Relaxed surfaces of Zn7Cu4Rh4Ge2Pd (P4/mmm)

Miller indices refer to the conventional cell with roughly a = 2.9 Å, c = 27.2 Å. A slab's termination, or an adsorbate's site, needn't be the most stable one. Unless it was free, the lattice is the bulk crystal's, which may come from another functional.

A (109) slab (16 Cu, 8 Ge, 4 Pd, 16 Rh and 28 Zn atoms), relaxed in RPBE:
72
Lattice="3.0002 0 0 0 38.971 0 0 0 21.1606" pbc="T T F"
Zn 0 4.654 7.141
Zn 0 13.16 7.076
Zn 0 0.258 7.168
Ge 0 8.958 7.215
Zn 0 17.76 7.215
Zn 0 26.238 7.153
Zn 0 30.602 7.237
Zn 0 34.923 7.2
Cu 1.5 2.434 7.253
Pd 1.5 15.496 7.288
Ge 0 22.078 7.319
Rh 1.5 6.863 7.489
Rh 1.5 10.959 7.477
Cu 1.5 32.767 7.502
Cu 1.5 37.095 7.514
Rh 1.5 19.997 7.578
Rh 1.5 24.092 7.556
Cu 1.5 28.455 7.551
Zn 0 2.354 9.3
Cu 1.5 26.398 9.347
Cu 1.5 34.902 9.348
Cu 1.5 0.207 9.375
Pd 1.5 13.305 9.358
Zn 0 15.518 9.402
Cu 1.5 30.661 9.405
Rh 1.5 4.614 9.488
Ge 0 6.803 9.514
Rh 1.5 8.875 9.581
Zn 0 11.088 9.606
Rh 1.5 17.782 9.573
Ge 0 19.952 9.597
Zn 0 32.778 9.613
Zn 0 37.027 9.627
Rh 1.5 22.042 9.688
Zn 0 24.261 9.675
Zn 0 28.521 9.653
Zn 0 0.159 11.486
Rh 1.5 2.378 11.473
Zn 0 26.364 11.534
Zn 0 30.613 11.548
Zn 0 34.87 11.508
Ge 0 4.468 11.564
Rh 1.5 6.637 11.588
Zn 0 13.332 11.555
Rh 1.5 15.545 11.579
Ge 0 17.617 11.647
Rh 1.5 19.806 11.673
Zn 0 8.901 11.759
Pd 1.5 11.115 11.803
Cu 1.5 24.213 11.785
Cu 1.5 28.489 11.813
Cu 1.5 32.73 11.756
Cu 1.5 36.993 11.814
Zn 0 22.066 11.86
Rh 1.5 0.328 13.604
Rh 1.5 4.423 13.582
Cu 1.5 26.296 13.647
Cu 1.5 34.936 13.61
Rh 1.5 13.461 13.684
Rh 1.5 17.557 13.671
Cu 1.5 30.623 13.659
Ge 0 2.341 13.841
Zn 0 6.66 13.945
Pd 1.5 8.924 13.872
Ge 0 15.462 13.946
Cu 1.5 21.986 13.907
Zn 0 32.789 13.923
Zn 0 19.766 14.019
Zn 0 24.161 13.992
Zn 0 28.468 13.961
Zn 0 37.152 14.008
Zn 0 11.26 14.084

A (109) slab with H added as an adsorbate (32 Cu, 16 Ge, 1 H, 8 Pd, 32 Rh and 56 Zn atoms), relaxed in RPBE with the first 72 atoms held:
145
Lattice="6.0004 0 0 0 38.971 0 0 0 21.1606" pbc="T T F"
Zn 0 13.16 5.826
Zn 3 13.16 5.826
Zn 0 0.258 5.918
Zn 3 0.258 5.918
Zn 0 4.654 5.891
Zn 3 4.654 5.891
Zn 0 26.238 5.903
Zn 3 26.238 5.903
Cu 1.5 2.434 6.003
Cu 4.5 2.434 6.003
Ge 0 8.958 5.965
Ge 3 8.958 5.965
Pd 1.5 15.496 6.038
Pd 4.5 15.496 6.038
Zn 0 17.76 5.965
Zn 3 17.76 5.965
Zn 0 30.602 5.987
Zn 3 30.602 5.987
Zn 0 34.923 5.95
Zn 3 34.923 5.95
Ge 0 22.078 6.069
Ge 3 22.078 6.069
Rh 1.5 6.863 6.239
Rh 4.5 6.863 6.239
Rh 1.5 10.959 6.227
Rh 4.5 10.959 6.227
Rh 1.5 19.997 6.328
Rh 4.5 19.997 6.328
Rh 1.5 24.092 6.306
Rh 4.5 24.092 6.306
Cu 1.5 28.455 6.301
Cu 4.5 28.455 6.301
Cu 1.5 32.767 6.252
Cu 4.5 32.767 6.252
Cu 1.5 37.095 6.264
Cu 4.5 37.095 6.264
Cu 1.5 0.207 8.125
Cu 4.5 0.207 8.125
Zn 0 2.354 8.05
Zn 3 2.354 8.05
Pd 1.5 13.305 8.108
Pd 4.5 13.305 8.108
Cu 1.5 26.398 8.097
Cu 4.5 26.398 8.097
Cu 1.5 34.902 8.098
Cu 4.5 34.902 8.098
Rh 1.5 4.614 8.238
Rh 4.5 4.614 8.238
Zn 0 15.518 8.152
Zn 3 15.518 8.152
Cu 1.5 30.661 8.155
Cu 4.5 30.661 8.155
Ge 0 6.803 8.264
Ge 3 6.803 8.264
Rh 1.5 8.875 8.331
Rh 4.5 8.875 8.331
Rh 1.5 17.782 8.323
Rh 4.5 17.782 8.323
Ge 0 19.952 8.347
Ge 3 19.952 8.347
Zn 0 11.088 8.356
Zn 3 11.088 8.356
Rh 1.5 22.042 8.438
Rh 4.5 22.042 8.438
Zn 0 24.261 8.425
Zn 3 24.261 8.425
Zn 0 28.521 8.403
Zn 3 28.521 8.403
Zn 0 32.778 8.363
Zn 3 32.778 8.363
Zn 0 37.027 8.377
Zn 3 37.027 8.377
Zn 0 0.157 10.233
Zn 3 0.157 10.233
Rh 1.5 2.376 10.224
Rh 4.5 2.379 10.225
Ge 0.001 4.464 10.314
Ge 3 4.464 10.314
Rh 1.5 6.63 10.333
Rh 4.5 6.643 10.343
Zn 0.002 13.321 10.315
Zn 2.998 13.321 10.315
Rh 1.5 15.515 10.341
Rh 4.5 15.535 10.328
Zn 0 26.345 10.287
Zn 3 26.345 10.287
Zn 0 30.592 10.307
Zn 3 30.592 10.307
Zn 0 34.869 10.261
Zn 3 34.869 10.261
Ge 0.001 17.611 10.389
Ge 3 17.611 10.389
Rh 1.5 19.816 10.418
Rh 4.5 19.801 10.426
Zn 0.001 8.895 10.512
Zn 2.999 8.895 10.512
Pd 1.5 11.095 10.533
Cu 1.5 24.204 10.537
Cu 4.5 24.205 10.535
Cu 1.5 32.718 10.509
Cu 4.5 32.717 10.509
Pd 4.5 11.119 10.556
Zn 3.002 22.066 10.611
Zn 5.999 22.066 10.611
Cu 1.5 28.461 10.567
Cu 4.5 28.462 10.569
Cu 1.5 36.999 10.567
Cu 4.5 36.999 10.565
Rh 1.5 4.421 12.331
Rh 4.5 4.423 12.331
Rh 1.5 0.324 12.354
Rh 4.5 0.326 12.354
Rh 4.5 13.483 12.447
Rh 1.5 17.573 12.4
Rh 4.5 17.55 12.419
Cu 1.5 26.299 12.404
Cu 4.5 26.301 12.404
Cu 1.5 30.625 12.418
Cu 4.5 30.624 12.418
Cu 1.5 34.937 12.367
Cu 4.5 34.936 12.367
Rh 1.5 13.444 12.511
Ge 0 2.34 12.592
Ge 3 2.34 12.592
Pd 1.5 8.914 12.622
Pd 4.5 8.935 12.627
Zn 0.001 6.658 12.701
Zn 2.999 6.658 12.701
Ge 0.019 15.476 12.68
Ge 2.981 15.476 12.68
Cu 1.5 21.991 12.66
Cu 4.5 21.986 12.663
Zn 0.001 28.466 12.722
Zn 2.999 28.466 12.722
Zn 0 32.793 12.675
Zn 3.001 32.793 12.675
Zn 0.003 11.247 12.817
Zn 2.997 11.247 12.817
Zn 3.002 19.767 12.771
Zn 5.999 19.767 12.771
Zn 3.003 24.168 12.752
Zn 5.998 24.168 12.752
Zn 3.001 37.152 12.77
Zn 6 37.152 12.77
H 1.5 12.751 13.973

A (109) slab with H added as an adsorbate (32 Cu, 16 Ge, 1 H, 8 Pd, 32 Rh and 56 Zn atoms), relaxed in RPBE with the first 72 atoms held:
145
Lattice="6.0004 0 0 0 38.971 0 0 0 21.1606" pbc="T T F"
Zn 0 13.16 5.826
Zn 3 13.16 5.826
Zn 0 0.258 5.918
Zn 3 0.258 5.918
Zn 0 4.654 5.891
Zn 3 4.654 5.891
Zn 0 26.238 5.903
Zn 3 26.238 5.903
Cu 1.5 2.434 6.003
Cu 4.5 2.434 6.003
Ge 0 8.958 5.965
Ge 3 8.958 5.965
Pd 1.5 15.496 6.038
Pd 4.5 15.496 6.038
Zn 0 17.76 5.965
Zn 3 17.76 5.965
Zn 0 30.602 5.987
Zn 3 30.602 5.987
Zn 0 34.923 5.95
Zn 3 34.923 5.95
Ge 0 22.078 6.069
Ge 3 22.078 6.069
Rh 1.5 6.863 6.239
Rh 4.5 6.863 6.239
Rh 1.5 10.959 6.227
Rh 4.5 10.959 6.227
Rh 1.5 19.997 6.328
Rh 4.5 19.997 6.328
Rh 1.5 24.092 6.306
Rh 4.5 24.092 6.306
Cu 1.5 28.455 6.301
Cu 4.5 28.455 6.301
Cu 1.5 32.767 6.252
Cu 4.5 32.767 6.252
Cu 1.5 37.095 6.264
Cu 4.5 37.095 6.264
Cu 1.5 0.207 8.125
Cu 4.5 0.207 8.125
Zn 0 2.354 8.05
Zn 3 2.354 8.05
Pd 1.5 13.305 8.108
Pd 4.5 13.305 8.108
Cu 1.5 26.398 8.097
Cu 4.5 26.398 8.097
Cu 1.5 34.902 8.098
Cu 4.5 34.902 8.098
Rh 1.5 4.614 8.238
Rh 4.5 4.614 8.238
Zn 0 15.518 8.152
Zn 3 15.518 8.152
Cu 1.5 30.661 8.155
Cu 4.5 30.661 8.155
Ge 0 6.803 8.264
Ge 3 6.803 8.264
Rh 1.5 8.875 8.331
Rh 4.5 8.875 8.331
Rh 1.5 17.782 8.323
Rh 4.5 17.782 8.323
Ge 0 19.952 8.347
Ge 3 19.952 8.347
Zn 0 11.088 8.356
Zn 3 11.088 8.356
Rh 1.5 22.042 8.438
Rh 4.5 22.042 8.438
Zn 0 24.261 8.425
Zn 3 24.261 8.425
Zn 0 28.521 8.403
Zn 3 28.521 8.403
Zn 0 32.778 8.363
Zn 3 32.778 8.363
Zn 0 37.027 8.377
Zn 3 37.027 8.377
Zn 0 0.153 10.233
Zn 3 0.153 10.234
Rh 1.5 2.372 10.222
Rh 4.5 2.372 10.222
Ge 0 4.46 10.313
Ge 3 4.461 10.314
Rh 1.5 6.632 10.338
Rh 4.5 6.632 10.338
Zn 0 13.323 10.317
Zn 3 13.332 10.34
Rh 1.501 15.539 10.332
Rh 4.499 15.539 10.332
Zn 0 26.346 10.289
Zn 3 26.345 10.283
Zn 0 30.59 10.306
Zn 3 30.592 10.308
Zn 0 34.867 10.261
Zn 3 34.866 10.261
Ge 0 17.636 10.396
Ge 3 17.607 10.393
Rh 1.501 19.811 10.421
Rh 4.499 19.811 10.421
Zn 0 8.896 10.512
Zn 3 8.894 10.507
Pd 1.504 11.11 10.547
Pd 4.496 11.11 10.547
Cu 1.499 24.207 10.537
Cu 4.502 24.207 10.537
Cu 1.5 32.716 10.51
Cu 4.501 32.716 10.51
Zn 0 22.07 10.606
Zn 3 22.071 10.615
Cu 1.501 28.462 10.569
Cu 4.499 28.462 10.569
Cu 1.501 36.995 10.567
Cu 4.5 36.995 10.567
Rh 1.497 4.411 12.332
Rh 4.504 4.411 12.332
Rh 1.499 0.316 12.354
Rh 4.501 0.316 12.354
Rh 1.52 17.573 12.418
Rh 4.48 17.573 12.418
Cu 1.506 26.299 12.404
Cu 4.494 26.299 12.404
Cu 1.498 30.619 12.418
Cu 4.502 30.619 12.418
Cu 1.5 34.929 12.367
Cu 4.5 34.929 12.367
Rh 1.468 13.473 12.504
Rh 4.532 13.473 12.504
Ge 0 2.329 12.602
Ge 3 2.331 12.584
Pd 1.505 8.892 12.621
Pd 4.496 8.892 12.621
Ge 0 15.52 12.553
Zn 0 6.644 12.708
Zn 3 6.633 12.706
Cu 1.486 21.99 12.661
Cu 4.514 21.99 12.661
Zn 0 28.46 12.724
Zn 3 28.464 12.725
Zn 0 32.787 12.676
Zn 3 32.786 12.676
Zn 0 11.128 12.8
Zn 3 11.244 12.823
Zn 0 19.762 12.783
Zn 3 19.788 12.772
Zn 0 24.174 12.753
Zn 3 24.162 12.752
Zn 0 37.142 12.772
Zn 3 37.144 12.772
Ge 3 15.474 12.851
H 0 12.938 13.467

A (109) slab with H added as an adsorbate (32 Cu, 16 Ge, 1 H, 8 Pd, 32 Rh and 56 Zn atoms), relaxed in RPBE with the first 72 atoms held:
145
Lattice="6.0004 0 0 0 38.971 0 0 0 21.1606" pbc="T T F"
Zn 0 13.16 5.826
Zn 3 13.16 5.826
Zn 0 0.258 5.918
Zn 3 0.258 5.918
Zn 0 4.654 5.891
Zn 3 4.654 5.891
Zn 0 26.238 5.903
Zn 3 26.238 5.903
Cu 1.5 2.434 6.003
Cu 4.5 2.434 6.003
Ge 0 8.958 5.965
Ge 3 8.958 5.965
Pd 1.5 15.496 6.038
Pd 4.5 15.496 6.038
Zn 0 17.76 5.965
Zn 3 17.76 5.965
Zn 0 30.602 5.987
Zn 3 30.602 5.987
Zn 0 34.923 5.95
Zn 3 34.923 5.95
Ge 0 22.078 6.069
Ge 3 22.078 6.069
Rh 1.5 6.863 6.239
Rh 4.5 6.863 6.239
Rh 1.5 10.959 6.227
Rh 4.5 10.959 6.227
Rh 1.5 19.997 6.328
Rh 4.5 19.997 6.328
Rh 1.5 24.092 6.306
Rh 4.5 24.092 6.306
Cu 1.5 28.455 6.301
Cu 4.5 28.455 6.301
Cu 1.5 32.767 6.252
Cu 4.5 32.767 6.252
Cu 1.5 37.095 6.264
Cu 4.5 37.095 6.264
Cu 1.5 0.207 8.125
Cu 4.5 0.207 8.125
Zn 0 2.354 8.05
Zn 3 2.354 8.05
Pd 1.5 13.305 8.108
Pd 4.5 13.305 8.108
Cu 1.5 26.398 8.097
Cu 4.5 26.398 8.097
Cu 1.5 34.902 8.098
Cu 4.5 34.902 8.098
Rh 1.5 4.614 8.238
Rh 4.5 4.614 8.238
Zn 0 15.518 8.152
Zn 3 15.518 8.152
Cu 1.5 30.661 8.155
Cu 4.5 30.661 8.155
Ge 0 6.803 8.264
Ge 3 6.803 8.264
Rh 1.5 8.875 8.331
Rh 4.5 8.875 8.331
Rh 1.5 17.782 8.323
Rh 4.5 17.782 8.323
Ge 0 19.952 8.347
Ge 3 19.952 8.347
Zn 0 11.088 8.356
Zn 3 11.088 8.356
Rh 1.5 22.042 8.438
Rh 4.5 22.042 8.438
Zn 0 24.261 8.425
Zn 3 24.261 8.425
Zn 0 28.521 8.403
Zn 3 28.521 8.403
Zn 0 32.778 8.363
Zn 3 32.778 8.363
Zn 0 37.027 8.377
Zn 3 37.027 8.377
Zn 0 0.156 10.233
Zn 3 0.156 10.233
Rh 1.5 2.376 10.223
Rh 4.5 2.376 10.224
Ge 0 4.465 10.314
Ge 3 4.465 10.314
Rh 1.5 6.639 10.34
Rh 4.5 6.639 10.34
Zn 0.007 13.339 10.299
Zn 2.993 13.339 10.299
Rh 4.5 15.544 10.332
Zn 0 26.34 10.286
Zn 3 26.34 10.291
Zn 3.003 30.59 10.304
Zn 5.998 30.591 10.309
Zn 0 34.868 10.259
Zn 3 34.868 10.263
Rh 1.499 15.604 10.365
Ge 3.008 17.629 10.409
Ge 5.994 17.63 10.409
Rh 1.498 19.787 10.426
Rh 4.498 19.8 10.428
Zn 3.002 8.904 10.509
Zn 5.999 8.904 10.509
Pd 1.5 11.109 10.55
Cu 4.5 24.197 10.533
Cu 1.5 32.715 10.508
Cu 4.5 32.718 10.508
Pd 4.5 11.122 10.555
Zn 3.002 22.068 10.608
Zn 5.997 22.067 10.614
Cu 1.5 24.196 10.551
Cu 1.499 28.46 10.567
Cu 4.501 28.459 10.566
Cu 1.5 36.997 10.567
Cu 4.501 36.998 10.565
Rh 1.5 4.419 12.33
Rh 4.5 4.418 12.331
Rh 1.5 0.322 12.353
Rh 4.5 0.322 12.353
Rh 1.5 13.424 12.422
Rh 4.501 13.456 12.436
Rh 4.504 17.539 12.424
Cu 1.494 26.29 12.405
Cu 4.506 26.301 12.406
Cu 1.506 30.619 12.415
Cu 4.494 30.619 12.419
Cu 1.495 34.933 12.367
Cu 4.505 34.932 12.366
Rh 1.506 17.53 12.528
Ge 0 2.336 12.591
Ge 3 2.337 12.592
Pd 1.5 8.909 12.622
Pd 4.5 8.913 12.623
Zn 0 6.649 12.707
Zn 3.001 6.649 12.706
Ge 0.016 15.43 12.7
Ge 2.986 15.429 12.696
Cu 1.506 21.994 12.651
Cu 4.492 21.955 12.675
Zn 5.983 24.157 12.75
Zn 3.001 28.457 12.72
Zn 6 28.464 12.721
Zn 0 32.785 12.673
Zn 3 32.791 12.674
Zn 3.002 11.245 12.837
Zn 5.999 11.244 12.837
Zn 0.001 19.772 12.756
Zn 2.997 19.767 12.763
Zn 3.016 24.165 12.75
Zn 0 37.149 12.771
Zn 3.001 37.148 12.77
H 1.522 18.275 13.974

A (110) slab (16 Cu, 8 Ge, 4 Pd, 16 Rh and 28 Zn atoms), relaxed in RPBE:
72
Lattice="4.2429 0 0 0 28.1006 0 0 0 20.7044" pbc="T T F"
Ge 0 9.369 6.808
Ge 0 18.731 6.808
Zn 0 12.433 7.04
Zn 0 15.667 7.04
Zn 0 6.352 7.063
Pd 2.121 14.05 7.132
Zn 0 21.749 7.063
Rh 2.121 7.955 7.208
Rh 2.121 10.802 7.181
Rh 2.121 17.299 7.181
Rh 2.121 20.146 7.208
Zn 0 0 7.347
Zn 0 3.266 7.273
Cu 2.121 4.85 7.287
Cu 2.121 23.251 7.287
Zn 0 24.835 7.273
Cu 2.121 1.675 7.46
Cu 2.121 26.425 7.46
Ge 2.121 9.443 9.234
Zn 2.121 12.482 9.24
Zn 2.121 15.618 9.24
Ge 2.121 18.657 9.234
Cu 0 4.939 9.311
Zn 2.121 6.393 9.29
Rh 0 8.01 9.315
Rh 0 10.904 9.318
Pd 0 14.05 9.28
Rh 0 17.197 9.318
Rh 0 20.09 9.315
Zn 2.121 21.708 9.29
Cu 0 23.162 9.311
Zn 2.121 0 9.365
Cu 0 1.664 9.376
Zn 2.121 3.34 9.368
Zn 2.121 24.761 9.368
Cu 0 26.437 9.376
Zn 0 0 11.34
Cu 2.121 1.664 11.328
Zn 0 3.34 11.336
Zn 0 24.761 11.336
Cu 2.121 26.437 11.328
Cu 2.121 4.939 11.393
Zn 0 6.393 11.415
Rh 2.121 8.01 11.389
Rh 2.121 10.904 11.386
Pd 2.121 14.05 11.424
Rh 2.121 17.197 11.386
Rh 2.121 20.09 11.389
Zn 0 21.708 11.415
Cu 2.121 23.162 11.393
Ge 0 9.443 11.47
Zn 0 12.482 11.464
Zn 0 15.618 11.464
Ge 0 18.657 11.47
Cu 0 1.675 13.244
Cu 0 26.425 13.244
Zn 2.121 0 13.357
Zn 2.121 3.266 13.432
Cu 0 4.85 13.418
Cu 0 23.251 13.418
Zn 2.121 24.835 13.432
Rh 0 7.955 13.496
Rh 0 10.802 13.523
Rh 0 17.299 13.523
Rh 0 20.146 13.496
Zn 2.121 6.352 13.642
Pd 0 14.05 13.572
Zn 2.121 21.749 13.642
Zn 2.121 12.433 13.664
Zn 2.121 15.667 13.664
Ge 2.121 9.369 13.896
Ge 2.121 18.731 13.896

A (110) slab with H added as an adsorbate (32 Cu, 16 Ge, 1 H, 8 Pd, 32 Rh and 56 Zn atoms), relaxed in RPBE with the first 72 atoms held:
145
Lattice="8.4858 0 0 0 28.1006 0 0 0 20.7044" pbc="T T F"
Ge 0 9.369 5.558
Ge 4.243 9.369 5.558
Ge 0 18.731 5.558
Ge 4.243 18.731 5.558
Zn 0 6.352 5.813
Zn 4.243 6.352 5.813
Zn 0 12.433 5.79
Zn 4.243 12.433 5.79
Zn 0 15.667 5.79
Zn 4.243 15.667 5.79
Zn 0 21.749 5.813
Zn 4.243 21.749 5.813
Rh 2.121 10.802 5.931
Rh 6.364 10.802 5.931
Pd 2.121 14.05 5.882
Pd 6.364 14.05 5.882
Rh 2.121 17.299 5.931
Rh 6.364 17.299 5.931
Zn 0 3.266 6.023
Zn 4.243 3.266 6.023
Cu 2.121 4.85 6.037
Cu 6.364 4.85 6.037
Rh 2.121 7.955 5.958
Rh 6.364 7.955 5.958
Rh 2.121 20.146 5.958
Rh 6.364 20.146 5.958
Cu 2.121 23.251 6.037
Cu 6.364 23.251 6.037
Zn 0 24.835 6.023
Zn 4.243 24.835 6.023
Zn 0 0 6.097
Zn 4.243 0 6.097
Cu 2.121 1.675 6.21
Cu 6.364 1.675 6.21
Cu 2.121 26.425 6.21
Cu 6.364 26.425 6.21
Zn 2.121 6.393 8.04
Zn 6.364 6.393 8.04
Ge 2.121 9.443 7.984
Ge 6.364 9.443 7.984
Zn 2.121 12.482 7.99
Zn 6.364 12.482 7.99
Pd 0 14.05 8.03
Pd 4.243 14.05 8.03
Zn 2.121 15.618 7.99
Zn 6.364 15.618 7.99
Ge 2.121 18.657 7.984
Ge 6.364 18.657 7.984
Zn 2.121 21.708 8.04
Zn 6.364 21.708 8.04
Zn 2.121 0 8.115
Zn 6.364 0 8.115
Cu 0 1.664 8.126
Cu 4.243 1.664 8.126
Zn 2.121 3.34 8.118
Zn 6.364 3.34 8.118
Cu 0 4.939 8.061
Cu 4.243 4.939 8.061
Rh 0 8.01 8.065
Rh 4.243 8.01 8.065
Rh 0 10.904 8.068
Rh 4.243 10.904 8.068
Rh 0 17.197 8.068
Rh 4.243 17.197 8.068
Rh 0 20.09 8.065
Rh 4.243 20.09 8.065
Cu 0 23.162 8.061
Cu 4.243 23.162 8.061
Zn 2.121 24.761 8.118
Zn 6.364 24.761 8.118
Cu 0 26.437 8.126
Cu 4.243 26.437 8.126
Zn 4.243 0.006 10.116
Cu 2.114 1.658 10.082
Cu 6.376 1.659 10.084
Zn 0.002 3.348 10.134
Zn 4.246 3.319 10.071
Zn 8.483 6.38 10.14
Rh 2.109 8.01 10.149
Rh 6.376 8.013 10.147
Rh 2.12 10.907 10.131
Rh 6.366 10.911 10.131
Rh 2.122 17.199 10.134
Rh 6.364 17.199 10.135
Rh 2.121 20.096 10.139
Rh 6.364 20.096 10.139
Cu 2.119 23.181 10.15
Cu 6.366 23.181 10.149
Zn -0.001 24.777 10.095
Zn 4.243 24.774 10.088
Cu 2.125 26.444 10.094
Cu 6.362 26.445 10.095
Zn 0.001 28.094 10.103
Cu 2.124 4.929 10.158
Cu 6.364 4.924 10.16
Zn 4.244 6.38 10.179
Ge 0.001 9.413 10.205
Ge 4.244 9.448 10.211
Zn 0 12.47 10.228
Zn 4.242 12.484 10.211
Pd 2.118 14.045 10.171
Pd 6.367 14.045 10.171
Zn 0 15.615 10.212
Zn 4.243 15.613 10.216
Ge 0 18.659 10.221
Ge 4.243 18.662 10.218
Zn -0.001 21.719 10.169
Zn 4.242 21.72 10.168
Cu 8.478 1.64 12.019
Cu 4.239 1.695 12.015
Cu 4.241 26.426 12.012
Cu 8.484 26.444 12.018
Zn 2.128 0.009 12.13
Zn 6.351 0.008 12.13
Zn 2.096 3.234 12.19
Zn 6.372 3.24 12.198
Cu 4.225 4.764 12.177
Cu 8.472 4.909 12.216
Rh 4.239 7.983 12.229
Rh 0 20.139 12.244
Rh 4.243 20.144 12.244
Cu 0 23.268 12.171
Cu 4.242 23.273 12.17
Zn 2.117 24.856 12.204
Zn 6.367 24.856 12.203
Rh 8.46 7.819 12.316
Rh 8.483 10.7 12.259
Rh 4.244 10.812 12.263
Pd -0.001 14.048 12.331
Pd 4.241 14.031 12.33
Rh -0.001 17.288 12.269
Rh 4.243 17.296 12.268
Zn 2.208 6.327 12.401
Zn 6.265 6.322 12.387
Zn 2.106 12.404 12.411
Zn 6.376 12.408 12.411
Zn 2.128 15.662 12.414
Zn 6.357 15.661 12.414
Zn 2.119 21.763 12.389
Zn 6.366 21.763 12.387
Ge 2.12 18.74 12.648
Ge 6.365 18.739 12.648
Ge 2.114 9.31 12.654
Ge 6.36 9.319 12.677
H 0.287 6.376 13.257

A (110) slab with H added as an adsorbate (32 Cu, 16 Ge, 1 H, 8 Pd, 32 Rh and 56 Zn atoms), relaxed in RPBE with the first 72 atoms held:
145
Lattice="8.4858 0 0 0 28.1006 0 0 0 20.7044" pbc="T T F"
Ge 0 9.369 5.558
Ge 4.243 9.369 5.558
Ge 0 18.731 5.558
Ge 4.243 18.731 5.558
Zn 0 6.352 5.813
Zn 4.243 6.352 5.813
Zn 0 12.433 5.79
Zn 4.243 12.433 5.79
Zn 0 15.667 5.79
Zn 4.243 15.667 5.79
Zn 0 21.749 5.813
Zn 4.243 21.749 5.813
Rh 2.121 10.802 5.931
Rh 6.364 10.802 5.931
Pd 2.121 14.05 5.882
Pd 6.364 14.05 5.882
Rh 2.121 17.299 5.931
Rh 6.364 17.299 5.931
Zn 0 3.266 6.023
Zn 4.243 3.266 6.023
Cu 2.121 4.85 6.037
Cu 6.364 4.85 6.037
Rh 2.121 7.955 5.958
Rh 6.364 7.955 5.958
Rh 2.121 20.146 5.958
Rh 6.364 20.146 5.958
Cu 2.121 23.251 6.037
Cu 6.364 23.251 6.037
Zn 0 24.835 6.023
Zn 4.243 24.835 6.023
Zn 0 0 6.097
Zn 4.243 0 6.097
Cu 2.121 1.675 6.21
Cu 6.364 1.675 6.21
Cu 2.121 26.425 6.21
Cu 6.364 26.425 6.21
Zn 2.121 6.393 8.04
Zn 6.364 6.393 8.04
Ge 2.121 9.443 7.984
Ge 6.364 9.443 7.984
Zn 2.121 12.482 7.99
Zn 6.364 12.482 7.99
Pd 0 14.05 8.03
Pd 4.243 14.05 8.03
Zn 2.121 15.618 7.99
Zn 6.364 15.618 7.99
Ge 2.121 18.657 7.984
Ge 6.364 18.657 7.984
Zn 2.121 21.708 8.04
Zn 6.364 21.708 8.04
Zn 2.121 0 8.115
Zn 6.364 0 8.115
Cu 0 1.664 8.126
Cu 4.243 1.664 8.126
Zn 2.121 3.34 8.118
Zn 6.364 3.34 8.118
Cu 0 4.939 8.061
Cu 4.243 4.939 8.061
Rh 0 8.01 8.065
Rh 4.243 8.01 8.065
Rh 0 10.904 8.068
Rh 4.243 10.904 8.068
Rh 0 17.197 8.068
Rh 4.243 17.197 8.068
Rh 0 20.09 8.065
Rh 4.243 20.09 8.065
Cu 0 23.162 8.061
Cu 4.243 23.162 8.061
Zn 2.121 24.761 8.118
Zn 6.364 24.761 8.118
Cu 0 26.437 8.126
Cu 4.243 26.437 8.126
Zn 0 0.006 10.12
Cu 2.127 1.664 10.093
Cu 6.357 1.664 10.093
Zn 0 3.325 10.079
Zn 4.242 3.337 10.105
Cu 2.114 4.925 10.149
Cu 6.37 4.925 10.149
Rh 2.119 7.995 10.137
Rh 6.365 7.999 10.136
Rh 2.113 10.893 10.131
Rh 6.373 10.895 10.14
Rh 2.12 17.198 10.136
Rh 6.367 17.199 10.136
Rh 2.121 20.095 10.139
Rh 6.365 20.095 10.139
Cu 2.122 23.178 10.149
Cu 6.364 23.177 10.15
Zn -0.001 24.77 10.089
Zn 4.243 24.772 10.096
Cu 2.116 26.439 10.095
Cu 6.368 26.44 10.095
Zn 4.242 28.097 10.106
Zn 4.243 6.383 10.166
Zn 8.485 6.393 10.188
Ge 4.241 9.434 10.214
Ge 8.485 9.477 10.216
Zn 0.003 12.489 10.202
Zn 4.242 12.486 10.221
Pd 6.364 14.048 10.164
Pd 2.12 14.052 10.164
Zn 4.244 15.616 10.206
Zn 8.485 15.595 10.233
Ge 0 18.654 10.219
Ge 4.243 18.658 10.22
Zn 0 21.716 10.173
Zn 4.243 21.716 10.166
Cu 0 1.693 12.019
Cu 4.242 1.659 12.013
Cu 4.242 26.438 12.015
Cu 8.484 26.421 12.014
Zn 2.116 0.002 12.128
Zn 6.368 0.002 12.128
Zn 6.346 3.249 12.205
Zn 2.14 3.251 12.206
Cu 0 4.793 12.161
Cu 4.245 4.868 12.185
Rh 4.242 7.963 12.242
Rh 0.001 8.063 12.226
Rh 0 20.124 12.245
Rh 4.242 20.142 12.243
Cu 4.242 23.255 12.173
Cu 8.485 23.274 12.172
Zn 2.126 24.85 12.203
Zn 6.357 24.85 12.203
Rh 4.242 10.799 12.256
Pd 4.247 14.072 12.329
Rh 0 17.272 12.268
Rh 4.244 17.286 12.268
Zn 2.101 6.366 12.373
Zn 6.387 6.369 12.372
Rh 0.018 10.908 12.353
Zn 2.18 12.44 12.428
Zn 6.307 12.434 12.44
Pd 0.011 13.976 12.391
Zn 2.113 15.655 12.422
Zn 6.379 15.652 12.42
Zn 2.115 21.759 12.391
Zn 6.369 21.759 12.392
Ge 2.125 18.733 12.644
Ge 6.361 18.736 12.643
Ge 2.131 9.407 12.684
Ge 6.36 9.422 12.664
H 8.229 12.369 13.329
